Relaxed structures from a DFT study of the Σ37 (610)[001] symmetric tilt grain boundary in fcc Cu

They can include metastable forms and reference structures, such as a clean host or a free molecule. Learned potentials proposed many of the starting structures, and made any amorphous part.

One form of the boundary (Cu80), relaxed in r2SCAN:
80
Lattice="3.5757 0 0 -1.7878 10.8749 0 0 0 23.863" pbc="T T T"
Cu 1.788 5.619 0.052
Cu 0 3.79 0.39
Cu 1.788 1.969 0.734
Cu 0 0.22 1.039
Cu 0 9.437 1.288
Cu 1.788 7.758 1.508
Cu 0 5.965 1.75
Cu 1.788 4.107 2.041
Cu 0 2.22 2.426
Cu 1.788 0.471 2.914
Cu 1.788 9.758 3.25
Cu 0 8.056 3.345
Cu 1.788 6.274 3.426
Cu 0 4.354 3.658
Cu 1.788 2.549 4.013
Cu 0 0.971 5.168
Cu 1.788 4.648 5.168
Cu 0 6.39 5.168
Cu 1.788 8.171 5.168
Cu 0 10.006 5.168
Cu 1.788 2.549 6.323
Cu 0 4.354 6.678
Cu 1.788 6.274 6.91
Cu 0 8.056 6.991
Cu 1.788 9.758 7.086
Cu 1.788 0.471 7.422
Cu 0 2.22 7.91
Cu 1.788 4.107 8.295
Cu 0 5.965 8.586
Cu 1.788 7.758 8.828
Cu 0 9.437 9.047
Cu 0 0.22 9.297
Cu 1.788 1.969 9.601
Cu 0 3.79 9.945
Cu 1.788 5.619 10.284
Cu 0 7.415 10.605
Cu 1.788 9.162 10.896
Cu 1.788 0 11.134
Cu 0 1.713 11.372
Cu 1.788 3.46 11.662
Cu 0 5.255 11.984
Cu 1.788 7.085 12.322
Cu 0 8.906 12.666
Cu 1.788 10.655 12.97
Cu 1.788 1.438 13.22
Cu 0 3.116 13.44
Cu 1.788 4.91 13.681
Cu 0 6.768 13.973
Cu 1.788 8.655 14.358
Cu 0 10.404 14.845
Cu 0 1.117 15.181
Cu 1.788 2.819 15.276
Cu 0 4.601 15.358
Cu 1.788 6.521 15.59
Cu 0 8.326 15.944
Cu 1.788 0.869 17.099
Cu 0 2.704 17.099
Cu 1.788 4.485 17.099
Cu 0 6.227 17.099
Cu 1.788 9.904 17.099
Cu 0 8.326 18.255
Cu 1.788 6.521 18.609
Cu 0 4.601 18.841
Cu 1.788 2.819 18.923
Cu 0 1.117 19.018
Cu 0 10.404 19.353
Cu 1.788 8.655 19.841
Cu 0 6.768 20.226
Cu 1.788 4.91 20.518
Cu 0 3.116 20.759
Cu 1.788 1.438 20.979
Cu 1.788 10.655 21.228
Cu 0 8.906 21.533
Cu 1.788 7.085 21.877
Cu 0 5.255 22.215
Cu 1.788 3.46 22.537
Cu 0 1.713 22.827
Cu 1.788 0 23.065
Cu 1.788 9.162 23.303
Cu 0 7.415 23.593

One form of the boundary (Cu162), relaxed in r2SCAN:
162
Lattice="7.1513 0 0 -1.7878 10.8749 0 0 0 24.1431" pbc="T T T"
Cu 2.678 0.091 0.026
Cu 6.26 0.086 0.047
Cu 2.683 9.148 0.395
Cu -0.896 9.152 0.362
Cu 0.909 7.341 0.718
Cu 4.454 7.344 0.711
Cu -0.895 5.585 0.989
Cu 2.682 5.597 1.007
Cu 0.886 3.909 1.241
Cu 4.477 3.907 1.24
Cu 2.678 2.208 1.483
Cu 6.26 2.221 1.478
Cu 4.468 0.455 1.731
Cu 0.895 0.438 1.756
Cu 0.872 9.486 2.039
Cu 4.49 9.479 2.045
Cu -0.895 7.604 2.371
Cu 2.683 7.594 2.455
Cu 0.882 5.819 2.862
Cu 4.483 5.819 2.861
Cu 2.682 4.158 3.119
Cu 6.258 4.205 3.191
Cu 0.883 2.52 3.326
Cu 4.481 2.52 3.321
Cu 2.68 0.768 3.461
Cu 6.259 0.758 3.456
Cu 2.68 9.795 3.626
Cu -0.894 9.753 3.728
Cu 0.827 7.924 3.995
Cu 4.538 7.922 3.999
Cu 2.684 6.011 4.715
Cu -0.894 6.253 4.856
Cu 0.9 0.931 5.211
Cu 4.463 0.956 5.21
Cu 2.679 2.735 5.177
Cu 6.262 2.684 5.191
Cu 0.843 4.469 5.177
Cu 4.523 4.464 5.176
Cu 0.934 10.029 5.268
Cu 4.428 10.033 5.269
Cu 2.681 8.194 5.489
Cu 0.441 7.908 6.333
Cu 4.919 7.91 6.337
Cu -0.893 9.927 6.806
Cu 2.681 10.032 6.924
Cu 2.671 0.899 6.977
Cu 6.268 0.896 6.986
Cu 0.9 2.662 7.043
Cu 4.465 2.654 7.046
Cu 2.685 4.385 7.091
Cu 6.257 4.358 7.125
Cu 0.887 5.959 7.56
Cu 4.479 5.959 7.563
Cu 2.683 7.75 7.906
Cu -0.893 7.767 8.248
Cu 0.87 9.598 8.409
Cu 4.493 9.596 8.406
Cu 0.896 0.617 8.698
Cu 4.468 0.662 8.739
Cu 2.674 2.394 8.907
Cu 6.265 2.398 8.913
Cu 4.463 4.043 9.124
Cu 0.9 4.052 9.125
Cu -0.895 5.691 9.415
Cu 2.684 5.722 9.364
Cu 0.962 7.474 9.738
Cu 4.403 7.475 9.741
Cu 2.683 9.316 10.036
Cu -0.895 9.343 10.113
Cu 2.68 0.27 10.405
Cu 6.26 0.271 10.395
Cu 0.901 2.055 10.715
Cu 4.462 2.071 10.732
Cu 2.679 3.792 10.989
Cu 6.26 3.783 11.004
Cu 0.901 5.495 11.237
Cu 4.463 5.491 11.236
Cu -0.895 7.23 11.458
Cu 2.684 7.222 11.509
Cu 0.906 8.986 11.775
Cu 4.458 8.993 11.782
Cu -0.897 10.789 12.119
Cu 2.685 10.784 12.097
Cu 6.259 1.723 12.434
Cu 2.68 1.727 12.466
Cu 0.909 3.531 12.783
Cu 4.454 3.534 12.789
Cu 2.681 5.278 13.078
Cu 6.258 5.29 13.061
Cu 0.887 6.968 13.312
Cu 4.477 6.966 13.313
Cu -0.896 8.654 13.55
Cu 2.685 8.667 13.555
Cu 0.896 10.42 13.803
Cu 4.469 10.437 13.828
Cu 0.873 1.396 14.116
Cu 4.491 1.389 14.111
Cu 6.258 3.271 14.443
Cu 2.68 3.281 14.527
Cu 0.88 5.056 14.932
Cu 4.482 5.056 14.934
Cu 2.682 6.717 15.191
Cu -0.894 6.67 15.263
Cu 0.883 8.355 15.393
Cu 4.481 8.355 15.398
Cu -0.895 10.117 15.528
Cu 2.684 10.107 15.533
Cu 2.683 1.08 15.697
Cu 6.257 1.122 15.8
Cu 0.826 2.953 16.071
Cu 4.537 2.951 16.066
Cu 2.679 4.864 16.787
Cu 6.257 4.622 16.928
Cu 0.84 6.411 17.248
Cu 4.521 6.406 17.249
Cu 2.685 8.14 17.249
Cu 0.935 0.842 17.341
Cu 4.429 0.846 17.34
Cu -0.898 8.191 17.263
Cu 0.901 9.919 17.281
Cu 4.463 9.944 17.282
Cu 2.683 2.681 17.561
Cu 0.444 2.965 18.408
Cu 4.923 2.967 18.405
Cu 6.257 0.948 18.877
Cu 2.683 0.843 18.995
Cu 2.692 9.976 19.049
Cu 0.899 8.221 19.118
Cu 4.464 8.213 19.115
Cu -0.905 9.979 19.057
Cu -0.893 6.517 19.196
Cu 2.679 6.49 19.163
Cu 0.884 4.916 19.634
Cu 4.476 4.916 19.632
Cu 2.681 3.125 19.977
Cu 6.257 3.108 20.32
Cu 0.87 1.279 20.478
Cu 4.493 1.277 20.48
Cu 0.896 10.213 20.811
Cu 4.468 10.258 20.769
Cu -0.902 8.477 20.984
Cu 2.689 8.481 20.978
Cu 0.9 6.832 21.196
Cu 4.463 6.823 21.197
Cu 2.679 5.153 21.436
Cu 6.258 5.184 21.487
Cu 0.961 3.4 21.813
Cu 4.401 3.401 21.81
Cu 2.68 1.558 22.108
Cu 6.259 1.532 22.185
Cu -0.896 10.604 22.467
Cu 2.684 10.605 22.477
Cu 0.901 8.804 22.804
Cu 4.463 8.82 22.787
Cu -0.897 7.091 23.076
Cu 2.685 7.083 23.06
Cu 0.901 5.384 23.307
Cu 4.463 5.379 23.308
Cu 6.259 3.645 23.53
Cu 2.68 3.653 23.58
Cu 4.457 1.888 23.847
Cu 0.905 1.882 23.854

One form of the boundary (Cu166), relaxed in r2SCAN:
166
Lattice="7.1513 0 0 1.7878 10.8749 0 0 0 24.7669" pbc="T T T"
Cu 5.364 9.906 0.002
Cu 3.586 8.148 0.296
Cu 7.141 8.148 0.297
Cu 5.362 6.382 0.55
Cu 1.788 6.382 0.594
Cu 3.582 4.624 0.838
Cu 7.144 4.629 0.834
Cu 1.788 2.893 1.102
Cu 5.363 2.902 1.109
Cu 3.578 1.178 1.385
Cu 7.149 1.16 1.411
Cu 3.573 10.263 1.722
Cu 7.153 10.26 1.722
Cu 1.788 8.469 1.981
Cu 5.362 8.446 2.058
Cu 3.635 6.61 2.324
Cu 7.089 6.611 2.326
Cu 1.788 4.824 2.652
Cu 5.362 4.855 2.699
Cu 3.582 3.169 2.964
Cu 7.144 3.178 2.962
Cu 1.778 1.522 3.203
Cu 5.371 1.517 3.205
Cu 1.786 10.606 3.423
Cu 5.363 10.66 3.376
Cu 3.549 8.706 3.7
Cu 7.176 8.707 3.702
Cu 1.787 6.886 3.843
Cu 5.361 6.877 4.159
Cu 3.572 5.093 4.494
Cu 7.151 5.092 4.499
Cu 1.788 3.501 4.973
Cu 5.36 3.518 5.004
Cu 1.775 0.013 5.125
Cu 5.373 0.018 5.133
Cu 3.578 1.785 5.059
Cu 7.145 1.793 5.062
Cu 5.363 9.147 5.174
Cu 1.787 9.028 5.301
Cu 3.094 6.989 5.789
Cu 7.632 6.989 5.79
Cu 5.363 7.281 6.57
Cu 3.621 9.126 6.822
Cu 7.105 9.125 6.824
Cu 7.144 0.041 6.887
Cu 3.581 0.069 6.887
Cu 1.782 1.812 6.91
Cu 5.366 1.862 6.926
Cu 3.523 3.596 6.931
Cu 7.2 3.602 6.93
Cu 1.788 5.37 7.312
Cu 5.359 5.135 7.444
Cu 3.535 7.025 8.116
Cu 7.19 7.025 8.116
Cu 1.787 8.84 8.353
Cu 5.364 8.885 8.462
Cu 3.574 10.735 8.626
Cu 7.151 10.747 8.626
Cu 3.565 1.634 8.774
Cu 7.16 1.633 8.771
Cu 1.786 3.32 8.928
Cu 5.365 3.27 9.008
Cu 3.564 4.934 9.28
Cu 7.162 4.934 9.278
Cu 1.785 6.717 9.737
Cu 5.365 6.705 9.69
Cu 3.553 8.587 10.056
Cu 7.173 8.589 10.056
Cu 1.788 10.41 10.317
Cu 5.362 10.431 10.348
Cu 1.786 1.321 10.599
Cu 5.365 1.308 10.612
Cu 3.572 3.011 10.868
Cu 7.155 3.014 10.879
Cu 1.782 4.708 11.142
Cu 5.369 4.713 11.14
Cu 3.583 6.471 11.423
Cu 7.144 6.468 11.432
Cu 1.789 8.274 11.747
Cu 5.362 8.269 11.714
Cu 3.572 10.073 12.05
Cu 7.154 10.071 12.052
Cu 3.575 0.969 12.385
Cu 7.153 0.956 12.359
Cu 1.798 2.727 12.68
Cu 5.354 2.727 12.679
Cu 3.577 4.493 12.933
Cu 7.151 4.493 12.978
Cu 1.795 6.246 13.218
Cu 5.357 6.251 13.221
Cu 3.576 7.973 13.493
Cu 7.151 7.981 13.485
Cu 1.79 9.715 13.794
Cu 5.361 9.697 13.769
Cu 1.786 0.615 14.105
Cu 5.366 0.612 14.105
Cu 3.577 2.429 14.442
Cu 7.152 2.406 14.364
Cu 1.85 4.264 14.709
Cu 5.304 4.265 14.707
Cu 7.151 6.051 15.035
Cu 3.577 6.02 15.082
Cu 1.795 7.697 15.345
Cu 5.357 7.706 15.347
Cu 3.568 9.358 15.588
Cu 7.161 9.352 15.586
Cu 3.576 0.215 15.76
Cu 7.153 0.269 15.806
Cu 1.763 2.167 16.085
Cu 5.39 2.169 16.083
Cu 7.153 3.989 16.227
Cu 3.578 3.998 16.542
Cu 1.789 5.782 16.882
Cu 5.367 5.782 16.878
Cu 3.579 7.357 17.388
Cu 7.151 7.374 17.357
Cu 1.794 9.082 17.446
Cu 5.361 9.09 17.442
Cu 3.566 10.857 17.516
Cu 7.164 10.862 17.509
Cu 3.577 1.728 17.557
Cu 7.152 1.847 17.684
Cu 1.308 3.885 18.173
Cu 5.845 3.886 18.173
Cu 3.577 3.594 18.954
Cu 1.834 1.749 19.207
Cu 5.318 1.749 19.206
Cu 1.739 7.273 19.313
Cu 5.416 7.279 19.315
Cu 3.573 9.013 19.309
Cu 7.157 9.063 19.294
Cu 1.795 10.834 19.27
Cu 5.359 10.806 19.271
Cu 7.151 5.505 19.695
Cu 3.58 5.74 19.827
Cu 1.749 3.85 20.499
Cu 5.404 3.85 20.5
Cu 7.153 2.035 20.736
Cu 3.576 1.99 20.846
Cu 1.788 0.128 21.009
Cu 5.365 0.139 21.009
Cu 1.779 9.242 21.154
Cu 5.374 9.241 21.157
Cu 7.153 7.555 21.312
Cu 3.575 7.605 21.391
Cu 1.777 5.941 21.661
Cu 5.375 5.941 21.664
Cu 3.574 4.17 22.074
Cu 7.154 4.158 22.121
Cu 1.766 2.286 22.44
Cu 5.386 2.287 22.439
Cu 3.577 0.444 22.731
Cu 7.151 0.465 22.7
Cu 3.574 9.567 22.995
Cu 7.153 9.554 22.982
Cu 1.784 7.861 23.262
Cu 5.367 7.864 23.252
Cu 3.57 6.162 23.524
Cu 7.157 6.167 23.525
Cu 1.795 4.407 23.816
Cu 5.356 4.404 23.807
Cu 3.577 2.606 24.097
Cu 7.15 2.601 24.13
Cu 1.785 0.804 24.435
Cu 5.367 0.802 24.433
Cu 1.786 9.919 24.743

One form of the boundary (Cu82), relaxed in r2SCAN:
82
Lattice="3.5757 0 0 -1.7878 10.8749 0 0 0 24.6542" pbc="T T T"
Cu 0.894 8.757 0.021
Cu -0.894 7.05 0.287
Cu 0.894 5.305 0.553
Cu 2.682 3.506 0.843
Cu 0.894 1.691 1.175
Cu 0.894 10.791 1.531
Cu -0.894 9.062 1.841
Cu 0.894 7.324 2.086
Cu -0.894 5.553 2.325
Cu 0.894 3.774 2.58
Cu 2.682 2.029 2.893
Cu 0.894 0.286 3.279
Cu 0.894 9.358 3.634
Cu -0.894 7.581 3.877
Cu 0.894 5.773 4.065
Cu 2.682 4.003 4.33
Cu 0.894 2.456 4.767
Cu 2.682 0.747 4.972
Cu -0.894 9.64 5.29
Cu -0.894 5.901 5.666
Cu 0.894 7.721 5.753
Cu 0.894 1.022 6.732
Cu 2.682 2.937 6.673
Cu 0.894 10.093 6.769
Cu 0.894 4.848 7.059
Cu -0.894 6.658 7.795
Cu 0.894 8.229 8.178
Cu -0.894 9.985 8.376
Cu 2.682 0.972 8.492
Cu 0.894 2.727 8.591
Cu 2.682 4.409 8.885
Cu 0.894 6.124 9.408
Cu -0.894 7.973 9.857
Cu 0.894 9.802 10.089
Cu 0.894 0.715 10.279
Cu 2.682 2.43 10.499
Cu 0.894 4.094 10.777
Cu -0.894 5.83 11.121
Cu 0.894 7.659 11.488
Cu -0.894 9.512 11.804
Cu 2.682 0.41 12.077
Cu 0.894 2.118 12.348
Cu 2.682 3.825 12.614
Cu 0.894 5.57 12.88
Cu -0.894 7.369 13.17
Cu 0.894 9.184 13.502
Cu 0.894 0.084 13.858
Cu 2.682 1.812 14.168
Cu 0.894 3.551 14.413
Cu 2.682 5.322 14.652
Cu 0.894 7.101 14.907
Cu -0.894 8.846 15.22
Cu 0.894 10.589 15.606
Cu 0.894 1.517 15.961
Cu 2.682 3.294 16.204
Cu 0.894 5.102 16.392
Cu -0.894 6.872 16.657
Cu 0.894 8.419 17.094
Cu -0.894 10.128 17.3
Cu 2.682 1.235 17.617
Cu 2.682 4.973 17.993
Cu 0.894 3.154 18.08
Cu -0.894 7.938 19
Cu 0.894 0.782 19.096
Cu 0.894 9.853 19.059
Cu 0.894 6.027 19.386
Cu 2.682 4.217 20.122
Cu 0.894 2.646 20.505
Cu 2.682 0.89 20.703
Cu -0.894 9.903 20.82
Cu 0.894 8.148 20.918
Cu -0.894 6.466 21.212
Cu 0.894 4.751 21.735
Cu 2.682 2.902 22.184
Cu 0.894 1.073 22.416
Cu 0.894 10.16 22.606
Cu -0.894 8.445 22.826
Cu 0.894 6.781 23.104
Cu 2.682 5.045 23.448
Cu 0.894 3.216 23.816
Cu 2.682 1.363 24.131
Cu -0.894 10.465 24.404

One form of the boundary (Cu82), relaxed in r2SCAN:
82
Lattice="3.5757 0 0 -1.7878 10.8749 0 0 0 24.6321" pbc="T T T"
Cu 0 5.605 0.27
Cu 1.788 3.854 0.544
Cu 0 2.052 0.826
Cu 1.788 0.245 1.15
Cu 1.788 9.37 1.466
Cu 0 7.681 1.757
Cu 1.788 5.944 2.036
Cu 0 4.144 2.296
Cu 1.788 2.354 2.516
Cu 0 0.509 2.858
Cu 0 9.641 3.338
Cu 1.788 8.026 3.654
Cu 0 6.277 3.774
Cu 1.788 4.372 3.981
Cu 0 2.559 4.292
Cu 1.788 0.874 4.421
Cu 0 4.634 5.536
Cu 1.788 6.418 5.536
Cu 0 8.274 5.536
Cu 1.788 10.16 5.536
Cu 1.788 0.874 6.652
Cu 0 2.559 6.781
Cu 1.788 4.372 7.092
Cu 0 6.277 7.299
Cu 1.788 8.026 7.419
Cu 0 9.641 7.735
Cu 0 0.509 8.215
Cu 1.788 2.354 8.557
Cu 0 4.144 8.777
Cu 1.788 5.944 9.037
Cu 0 7.681 9.316
Cu 1.788 9.37 9.607
Cu 1.788 0.245 9.923
Cu 0 2.052 10.247
Cu 1.788 3.854 10.529
Cu 0 5.605 10.803
Cu 1.788 7.347 11.108
Cu 0 9.105 11.407
Cu 0 0 11.694
Cu 1.788 1.77 11.981
Cu 0 3.528 12.281
Cu 1.788 5.27 12.586
Cu 0 7.021 12.86
Cu 1.788 8.823 13.142
Cu 0 10.63 13.466
Cu 0 1.505 13.782
Cu 1.788 3.194 14.073
Cu 0 4.931 14.352
Cu 1.788 6.731 14.612
Cu 0 8.521 14.832
Cu 1.788 10.366 15.174
Cu 1.788 1.234 15.654
Cu 0 2.849 15.97
Cu 1.788 4.598 16.09
Cu 0 6.503 16.297
Cu 1.788 8.316 16.608
Cu 0 10.001 16.737
Cu 0 0.715 17.852
Cu 1.788 2.601 17.852
Cu 0 4.457 17.852
Cu 1.788 6.241 17.852
Cu 0 10.001 18.968
Cu 1.788 8.316 19.097
Cu 0 6.503 19.408
Cu 1.788 4.598 19.615
Cu 0 2.849 19.735
Cu 1.788 1.234 20.051
Cu 1.788 10.366 20.531
Cu 0 8.521 20.873
Cu 1.788 6.731 21.093
Cu 0 4.931 21.353
Cu 1.788 3.194 21.632
Cu 0 1.505 21.923
Cu 0 10.63 22.239
Cu 1.788 8.823 22.563
Cu 0 7.021 22.845
Cu 1.788 5.27 23.119
Cu 0 3.528 23.424
Cu 1.788 1.77 23.723
Cu 0 0 24.01
Cu 0 9.105 24.297
Cu 1.788 7.347 24.597

One form of the boundary (Cu162), relaxed in r2SCAN:
162
Lattice="7.1513 0 0 1.7878 10.8749 0 0 0 24.2621" pbc="T T T"
Cu 6.261 6.945 0.221
Cu 2.678 6.955 0.199
Cu 0.881 5.181 0.415
Cu 4.482 5.185 0.417
Cu 2.679 3.366 0.649
Cu 6.26 3.354 0.645
Cu 0.846 1.484 1.049
Cu 4.517 1.484 1.05
Cu 4.469 10.566 1.529
Cu 8.046 10.64 1.61
Cu 2.666 8.952 1.886
Cu 6.273 8.955 1.897
Cu 4.474 7.229 2.022
Cu 8.04 7.222 2.027
Cu 2.681 5.422 2.114
Cu 6.258 5.374 2.179
Cu 0.877 3.6 2.328
Cu 4.485 3.599 2.324
Cu 2.682 1.834 2.541
Cu 6.256 2.009 2.719
Cu 0.942 0.182 3.417
Cu 4.421 0.181 3.426
Cu 0.915 5.511 3.816
Cu 4.447 5.509 3.808
Cu 6.264 7.324 3.805
Cu 2.674 7.36 3.798
Cu 4.469 9.199 3.827
Cu 2.682 3.732 3.943
Cu 8.046 9.264 3.871
Cu 6.261 1.136 4.815
Cu 2.677 1.449 4.812
Cu 4.85 3.158 4.784
Cu 7.666 3.162 4.788
Cu 6.256 5.219 5.34
Cu 2.68 5.451 5.483
Cu 4.502 7.142 5.593
Cu 8.015 7.16 5.604
Cu 2.697 8.805 5.78
Cu 6.243 8.858 5.75
Cu 4.454 10.401 6.151
Cu 8.059 10.306 6.303
Cu 0.888 1.269 6.46
Cu 4.474 1.261 6.451
Cu 2.682 3.144 6.57
Cu 6.255 3.05 6.76
Cu 0.869 4.895 6.991
Cu 4.492 4.892 6.991
Cu 6.253 6.71 7.344
Cu 2.687 6.768 7.422
Cu 8.031 8.409 7.738
Cu 4.485 8.452 7.682
Cu 2.705 10.155 7.985
Cu 6.237 10.166 7.976
Cu 6.257 1.04 8.233
Cu 2.682 1.068 8.186
Cu 0.921 2.819 8.455
Cu 4.442 2.816 8.455
Cu 2.682 4.574 8.712
Cu 6.257 4.565 8.755
Cu 4.481 6.339 9.091
Cu 8.034 6.324 9.1
Cu 2.692 8.144 9.469
Cu 6.247 8.129 9.453
Cu 4.48 9.929 9.758
Cu 8.035 9.924 9.756
Cu 0.903 0.81 10.002
Cu 4.462 0.807 10.011
Cu 2.681 2.53 10.263
Cu 6.258 2.527 10.251
Cu 0.902 4.234 10.532
Cu 4.462 4.245 10.525
Cu 2.682 5.996 10.804
Cu 6.257 5.991 10.824
Cu 4.474 7.828 11.144
Cu 8.041 7.829 11.136
Cu 2.682 9.678 11.478
Cu 6.258 9.668 11.522
Cu 2.676 0.558 11.833
Cu 6.262 0.559 11.824
Cu 0.895 2.22 12.118
Cu 4.468 2.244 12.095
Cu 6.261 3.92 12.33
Cu 2.678 3.93 12.352
Cu 4.457 5.69 12.548
Cu 8.058 5.694 12.546
Cu 2.68 7.521 12.776
Cu 6.26 7.509 12.78
Cu 4.422 9.391 13.181
Cu 8.093 9.391 13.18
Cu 0.893 0.235 13.741
Cu 4.47 0.309 13.66
Cu 2.667 1.92 14.028
Cu 6.273 1.923 14.017
Cu 4.465 3.646 14.153
Cu 0.899 3.653 14.158
Cu 6.258 5.453 14.245
Cu 2.681 5.501 14.31
Cu 4.454 7.276 14.455
Cu 8.062 7.275 14.459
Cu 6.257 9.041 14.672
Cu 2.683 8.866 14.851
Cu 7.998 10.693 15.548
Cu 4.518 10.694 15.557
Cu 6.266 3.515 15.929
Cu 2.675 3.551 15.936
Cu 4.492 5.366 15.939
Cu 8.024 5.364 15.947
Cu 0.893 1.611 16.002
Cu 4.47 1.676 15.958
Cu 6.257 7.143 16.074
Cu 1.273 7.713 16.919
Cu 4.09 7.717 16.915
Cu 6.262 9.426 16.943
Cu 2.678 9.738 16.946
Cu 2.683 5.656 17.471
Cu 6.259 5.424 17.614
Cu 0.924 3.714 17.735
Cu 4.437 3.733 17.724
Cu 2.696 2.017 17.881
Cu 6.242 2.07 17.911
Cu 4.485 0.474 18.282
Cu 0.88 0.569 18.434
Cu 4.465 9.614 18.582
Cu 8.051 9.606 18.591
Cu 6.257 7.731 18.701
Cu 2.684 7.825 18.891
Cu 4.447 5.983 19.122
Cu 8.07 5.98 19.122
Cu 2.686 4.165 19.475
Cu 6.252 4.107 19.553
Cu 4.454 2.423 19.813
Cu 0.908 2.466 19.869
Cu 2.702 0.709 20.108
Cu 6.234 0.72 20.116
Cu 6.257 9.807 20.317
Cu 2.682 9.835 20.364
Cu 4.497 8.059 20.586
Cu 8.018 8.056 20.586
Cu 6.257 6.301 20.843
Cu 2.682 6.31 20.886
Cu 4.458 4.535 21.222
Cu 0.905 4.55 21.231
Cu 2.692 2.746 21.584
Cu 6.247 2.731 21.6
Cu 4.459 0.946 21.889
Cu 0.904 0.951 21.887
Cu 4.477 10.068 22.142
Cu 8.037 10.065 22.133
Cu 2.681 8.348 22.382
Cu 6.258 8.345 22.394
Cu 4.477 6.63 22.656
Cu 8.037 6.641 22.663
Cu 6.257 4.879 22.935
Cu 2.682 4.884 22.955
Cu 0.898 3.046 23.267
Cu 4.465 3.047 23.275
Cu 6.258 1.197 23.609
Cu 2.681 1.207 23.653
Cu 2.677 10.316 23.955
Cu 6.263 10.317 23.964
Cu 4.471 8.631 24.226
Cu 8.044 8.655 24.25

The cleaved cell (Cu80), relaxed in r2SCAN:
80
Lattice="3.5757 0 0 -1.7878 10.8749 0 0 0 36.863" pbc="T T F"
Cu 1.791 4.761 6.87
Cu 0.003 6.47 7.137
Cu 1.791 8.206 7.401
Cu 0.003 9.953 7.663
Cu 0.003 0.838 7.926
Cu 1.791 2.605 8.164
Cu 0.003 4.345 8.463
Cu 1.791 6.165 8.838
Cu 0.003 7.936 9.125
Cu 1.791 9.69 9.382
Cu 1.791 0.575 9.639
Cu 0.003 2.328 9.921
Cu 1.791 4.088 10.242
Cu 0.003 5.859 10.573
Cu 1.791 7.64 10.885
Cu 0.003 9.406 11.167
Cu 0.003 0.276 11.42
Cu 1.791 2.024 11.691
Cu 0.003 3.781 11.991
Cu 1.791 5.559 12.317
Cu 0.003 7.351 12.639
Cu 1.791 9.135 12.941
Cu 1.791 0.013 13.211
Cu 0.003 1.734 13.465
Cu 1.791 3.46 13.744
Cu 0.003 5.234 14.038
Cu 1.791 7.061 14.356
Cu 0.003 8.886 14.695
Cu 1.791 10.649 15.021
Cu 1.791 1.44 15.295
Cu 0.003 3.121 15.524
Cu 1.791 4.912 15.748
Cu 0.003 6.762 16.013
Cu 1.791 8.653 16.392
Cu 0.003 10.407 16.901
Cu 0.003 1.121 17.244
Cu 1.791 2.826 17.35
Cu 0.003 4.616 17.426
Cu 1.791 6.533 17.642
Cu 0.003 8.323 17.978
Cu 1.791 9.914 19.051
Cu 1.791 0.87 19.165
Cu 0.003 2.715 19.164
Cu 1.791 4.506 19.161
Cu 0.003 6.252 19.159
Cu 0.003 8.371 20.292
Cu 1.791 6.554 20.659
Cu 0.003 4.62 20.892
Cu 1.791 2.826 20.971
Cu 0.003 1.116 21.072
Cu 0.003 10.412 21.444
Cu 1.791 8.665 21.91
Cu 0.003 6.794 22.271
Cu 1.791 4.931 22.552
Cu 0.003 3.128 22.797
Cu 1.791 1.45 23.03
Cu 1.791 10.662 23.3
Cu 0.003 8.907 23.609
Cu 1.791 7.08 23.941
Cu 0.003 5.259 24.25
Cu 1.791 3.479 24.56
Cu 0.003 1.742 24.859
Cu 1.791 0.021 25.119
Cu 1.791 9.15 25.378
Cu 0.003 7.379 25.661
Cu 1.791 5.585 25.976
Cu 0.003 3.801 26.308
Cu 1.791 2.043 26.631
Cu 0.003 0.296 26.919
Cu 0.003 9.428 27.171
Cu 1.791 7.664 27.429
Cu 0.003 5.904 27.716
Cu 1.791 4.129 28.031
Cu 0.003 2.298 28.41
Cu 1.791 0.56 28.69
Cu 1.791 9.675 28.897
Cu 0.003 7.931 29.152
Cu 1.791 6.191 29.434
Cu 0.003 4.447 29.72
Cu 1.791 2.729 29.993
